Relaxed structures: VFe4AlSi2

The Si and V atoms of VFe4AlSi2 were arranged in different patterns on the sites that they share. All patterns used one cell of 16 atoms with 6 of these sites, and the atoms and the lattice relaxed.

VFe4AlSi2 (R-3m), R-3m order with 100% unlike pairs, relaxed in r2SCAN (VASP):
{"group": "R-3m", "cell": {"a": 3.922, "c": 19.248}, "sites": [["Al", "3b", 0, 0, 0.5], ["Fe", "6c", 0, 0, 0.1236], ["Fe", "6c", 0, 0, 0.3733], ["Si", "6c", 0, 0, 0.2485], ["V", "3a", 0, 0, 0]]}

VFe4AlSi2 (R-3m), R-3m order with 100% unlike pairs, relaxed in PBEsol (VASP):
{"group": "R-3m", "cell": {"a": 3.919, "c": 19.218}, "sites": [["Al", "3b", 0, 0, 0.5], ["Fe", "6c", 0, 0, 0.1235], ["Fe", "6c", 0, 0, 0.3732], ["Si", "6c", 0, 0, 0.2492], ["V", "3a", 0, 0, 0]]}

VFe4AlSi2 (R3m), R3m order with 50% unlike pairs, relaxed in r2SCAN (VASP):
{"group": "R3m", "cell": {"a": 3.922, "c": 19.298}, "sites": [["Al", "3a", 0, 0, 0.4991], ["Fe", "3a", 0, 0, 0.1218], ["Fe", "3a", 0, 0, 0.3733], ["Fe", "3a", 0, 0, 0.6272], ["Fe", "3a", 0, 0, 0.8767], ["Si", "3a", 0, 0, 0.7518], ["Si", "3a", 0, 0, 0.9997], ["V", "3a", 0, 0, 0.2505]]}

VFe4AlSi2 (R3m), R3m order with 50% unlike pairs, relaxed in PBEsol (VASP):
{"group": "R3m", "cell": {"a": 3.921, "c": 19.263}, "sites": [["Al", "3a", 0, 0, 0.4997], ["Fe", "3a", 0, 0, 0.1215], ["Fe", "3a", 0, 0, 0.3733], ["Fe", "3a", 0, 0, 0.6274], ["Fe", "3a", 0, 0, 0.8767], ["Si", "3a", 0, 0, 0.7518], ["Si", "3a", 0, 0, 0.999], ["V", "3a", 0, 0, 0.2505]]}

VFe4AlSi2 (R-3m), R-3m order with 50% unlike pairs, relaxed in r2SCAN (VASP):
{"group": "R-3m", "cell": {"a": 3.924, "c": 38.547}, "sites": [["Al", "6c", 0, 0, 0.2487], ["Fe", "6c", 0, 0, 0.0618], ["Fe", "6c", 0, 0, 0.1861], ["Fe", "6c", 0, 0, 0.3132], ["Fe", "6c", 0, 0, 0.4391], ["Si", "3a", 0, 0, 0], ["Si", "3b", 0, 0, 0.5], ["Si", "6c", 0, 0, 0.1254], ["V", "6c", 0, 0, 0.376]]}

VFe4AlSi2 (R-3m), R-3m order with 50% unlike pairs, relaxed in PBEsol (VASP):
{"group": "R-3m", "cell": {"a": 3.923, "c": 38.468}, "sites": [["Al", "6c", 0, 0, 0.2491], ["Fe", "6c", 0, 0, 0.0617], ["Fe", "6c", 0, 0, 0.1861], ["Fe", "6c", 0, 0, 0.3133], ["Fe", "6c", 0, 0, 0.4392], ["Si", "3a", 0, 0, 0], ["Si", "3b", 0, 0, 0.5], ["Si", "6c", 0, 0, 0.1251], ["V", "6c", 0, 0, 0.3759]]}

VFe4AlSi2 (R3m), R3m order with 25% unlike pairs, relaxed in PBEsol (VASP):
{"group": "R3m", "cell": {"a": 3.922, "c": 38.523}, "sites": [["Al", "3a", 0, 0, 0.2513], ["Al", "3a", 0, 0, 0.7487], ["Fe", "3a", 0, 0, 0.061], ["Fe", "3a", 0, 0, 0.1865], ["Fe", "3a", 0, 0, 0.3143], ["Fe", "3a", 0, 0, 0.4377], ["Fe", "3a", 0, 0, 0.5617], ["Fe", "3a", 0, 0, 0.6862], ["Fe", "3a", 0, 0, 0.8131], ["Fe", "3a", 0, 0, 0.9396], ["Si", "3a", 0, 0, 0.0007], ["Si", "3a", 0, 0, 0.1234], ["Si", "3a", 0, 0, 0.3753], ["Si", "3a", 0, 0, 0.6256], ["V", "3a", 0, 0, 0.4979], ["V", "3a", 0, 0, 0.8769]]}
